Relaxed surfaces of Zr3Sc2N4 (C2/m)

Miller indices refer to the conventional cell with roughly a = 10.2 Å, b = 4.5 Å, c = 7.2 Å, beta = 135.0°. A slab's termination, or an adsorbate's site, needn't be the most stable one. Unless it was free, the lattice is the bulk crystal's, which may come from another functional.

A (010) slab (20 N, 10 Sc and 15 Zr atoms), relaxed in r2SCAN:
45
Lattice="7.2203 0 0 0.0004 7.2699 0 0 0 24.047" pbc="T T F"
N 5.048 0.721 7.474
N 0.728 2.181 7.467
Sc 5.888 2.822 7.548
Sc 1.333 4.448 7.548
N 6.493 5.089 7.467
N 2.173 6.549 7.474
Zr 0 0 7.62
Zr 2.804 1.345 7.593
Zr 4.417 5.925 7.593
N 2.905 1.426 9.749
Zr 3.61 3.635 9.731
N 4.316 5.844 9.749
Sc 4.989 0.794 9.776
Zr 0.768 2.264 9.776
N 5.779 2.91 9.753
N 1.441 4.36 9.753
Zr 6.453 5.006 9.776
Sc 2.232 6.475 9.776
Zr 0 0 12.024
N 5.055 0.719 12.024
Zr 2.84 1.372 12.024
N 0.699 2.205 12.024
Sc 5.86 2.851 12.024
Sc 1.36 4.419 12.024
N 6.522 5.065 12.024
Zr 4.381 5.897 12.024
N 2.166 6.551 12.024
Sc 4.989 0.794 14.271
N 2.905 1.426 14.298
Zr 0.768 2.264 14.271
N 5.779 2.91 14.294
Zr 3.61 3.635 14.316
N 1.441 4.36 14.294
Zr 6.453 5.006 14.271
N 4.316 5.844 14.298
Sc 2.232 6.475 14.271
Zr 0 0 16.427
Zr 2.804 1.345 16.454
Sc 5.888 2.822 16.499
Sc 1.333 4.448 16.499
Zr 4.417 5.925 16.454
N 5.048 0.721 16.573
N 0.728 2.181 16.58
N 6.493 5.089 16.58
N 2.173 6.549 16.573

A (20-3) slab (20 N, 10 Sc and 15 Zr atoms), relaxed in r2SCAN:
45
Lattice="4.5235 0 0 2.2618 11.424 0 0 0 24.3916" pbc="T T F"
N 2.262 0.009 7.534
N 4.523 2.345 7.547
Zr 0 0.003 7.632
N 4.524 6.834 7.601
N 2.262 9.149 7.612
Sc 2.262 2.164 7.696
Zr 4.523 4.538 7.655
Sc 2.262 6.987 7.651
Zr 4.524 9.197 7.755
Zr 4.524 6.821 9.832
Zr 2.262 0.007 9.904
N 2.262 2.283 9.902
Sc 4.524 2.359 9.874
N 4.524 4.547 9.864
N 2.262 6.882 9.858
N 4.523 9.138 9.885
Zr 2.262 4.593 9.982
Sc 2.262 9.046 9.969
Zr 2.262 2.258 12.08
N 4.523 2.301 12.158
N 2.261 4.545 12.202
Sc 4.524 4.463 12.213
Zr 2.262 6.845 12.196
N 2.262 9.146 12.189
Sc 4.523 9.227 12.179
N 4.524 11.389 12.233
Zr 4.523 0.008 12.311
Sc 2.261 4.644 14.423
Zr 2.262 9.097 14.41
Zr 4.523 2.26 14.488
N 4.524 4.552 14.506
N 2.262 6.808 14.533
N 4.523 9.143 14.527
Sc 4.523 11.332 14.518
N 2.261 11.407 14.489
Zr 4.523 6.869 14.559
Zr 4.523 4.493 16.637
Sc 4.523 0.102 16.695
Sc 2.262 6.703 16.741
Zr 4.524 9.152 16.736
Zr 2.261 2.263 16.76
N 2.261 4.541 16.78
N 4.523 6.856 16.79
N 4.524 11.345 16.845
N 4.523 2.257 16.857

A (40-1) slab (20 N, 10 Sc and 15 Zr atoms), relaxed in r2SCAN:
45
Lattice="4.5235 0 0 -2.2618 11.4871 0 0 0 24.3409" pbc="T T F"
N 0 2.32 7.498
N 0 6.87 7.6
N 2.262 9.16 7.62
N 0 11.483 7.608
Sc 2.262 11.465 7.601
Zr 2.262 2.148 7.715
Zr 0 4.567 7.672
Zr 2.262 7.033 7.663
Sc 0 9.249 7.735
N 0 4.606 9.825
Sc 0 6.869 9.827
N 2.262 6.898 9.817
N 2.262 2.304 9.893
Zr 0 2.376 9.876
N 0 9.18 9.872
Zr 0 11.477 9.92
Sc 2.262 4.625 9.977
Zr 2.262 9.102 9.955
Sc 2.262 2.277 12.048
N 2.262 4.569 12.133
N 2.262 0.013 12.174
N 0 2.303 12.167
Zr 0 4.527 12.17
Zr 2.262 6.902 12.17
N 2.262 9.234 12.208
Zr 0 9.276 12.17
Sc 0 0.039 12.293
N 0 0.012 14.448
Zr 0 2.326 14.421
Zr 2.262 4.701 14.386
Sc 2.262 9.178 14.364
N 0 4.623 14.469
Sc 0 6.934 14.514
N 2.262 6.905 14.524
N 0 9.197 14.516
Zr 0 11.427 14.465
Zr 0 0.168 16.625
Sc 0 4.554 16.606
N 0 2.32 16.733
Sc 2.262 2.338 16.74
N 2.262 4.643 16.721
Zr 2.262 6.77 16.678
N 0 6.933 16.741
Zr 0 9.236 16.669
N 0 11.483 16.842
